Relaxed point defects in Sr3V2O8 (R-3m)

Each is one defect in a periodic cell, named by the atoms that it adds and removes. Nearby atoms may have rearranged, and its site needn't be the most stable one. Unless it was free, the lattice is the bulk crystal's, which may come from another functional.

One O vacancy (O47Sr18V12), relaxed in r2SCAN:
77
Lattice="-2.8046 -8.0963 6.7064 -11.2186 -6.477 13.4129 -8.4139 -1.6193 -6.7064" pbc="T T T"
O -9.695 -2.608 -4.572
O -9.953 -4.226 -1.968
O -5.317 -1.656 -1.994
O -7.114 -3.83 -1.911
V -5.546 -3.273 -1.454
O -11.131 -6.584 -0.195
O -2.673 -1.498 -0.201
Sr -8.458 -5.035 0.012
O -5.327 -3.339 0.211
V -11.214 -6.549 1.493
V -2.74 -1.609 1.489
O -15.347 -5.821 2.006
O -12.526 -5.577 2.023
O -6.906 -5.433 2.035
O -2.913 -3.229 2.015
O -11.429 -8.14 2.089
O -9.722 -5.947 2.086
Sr -5.553 -3.233 2.608
Sr -14.001 -8.106 2.66
Sr -8.435 -8.139 2.693
Sr -8.414 -4.793 4.018
Sr -2.792 -4.876 4.076
Sr -11.231 -9.739 4.209
O -15.547 -7.462 4.613
O -7.094 -7.037 4.619
O -10.983 -4.904 4.558
O -4.306 -7.395 4.66
O -12.717 -7.084 4.705
O -5.372 -4.82 4.718
O -13.765 -9.713 4.814
O -9.96 -7.542 4.809
V -5.608 -6.437 5.234
V -14.072 -11.345 5.26
V -11.217 -6.45 5.25
O -16.913 -9.693 6.486
O -8.437 -4.841 6.46
Sr -16.791 -12.854 6.703
Sr -8.22 -8.041 6.711
Sr -14.145 -7.937 6.724
O -14.307 -11.507 6.921
O -5.677 -6.52 6.923
O -11.279 -6.203 6.916
V -8.415 -4.851 8.148
V -16.854 -9.703 8.179
V -11.23 -9.711 8.235
O -11.55 -11.357 8.593
O -9.65 -9.147 8.597
O -12.508 -8.63 8.606
O -15.36 -9.058 8.726
O -8.603 -6.461 8.72
O -17.036 -11.308 8.76
O -18.13 -8.747 8.803
O -6.84 -8.742 8.776
Sr -14.058 -11.348 9.31
Sr -11.226 -6.43 9.315
Sr -19.646 -11.331 9.36
Sr -16.841 -12.981 10.746
Sr -13.958 -8.087 10.749
Sr -8.476 -8.104 10.722
O -19.473 -13.001 11.336
O -15.557 -10.765 11.292
O -9.927 -10.653 11.345
O -7.111 -10.287 11.263
O -11.092 -8.108 11.314
O -12.722 -10.37 11.385
V -19.636 -14.604 11.928
V -11.235 -9.706 11.925
O -16.881 -12.978 13.205
Sr -14.068 -11.42 13.4
Sr -11.263 -6.553 13.419
O -19.532 -14.581 13.62
O -11.192 -9.647 13.615
V -16.856 -12.917 14.899
O -12.523 -12.003 15.449
O -17.062 -14.504 15.507
O -15.373 -12.273 15.468
O -12.708 -13.644 18.105
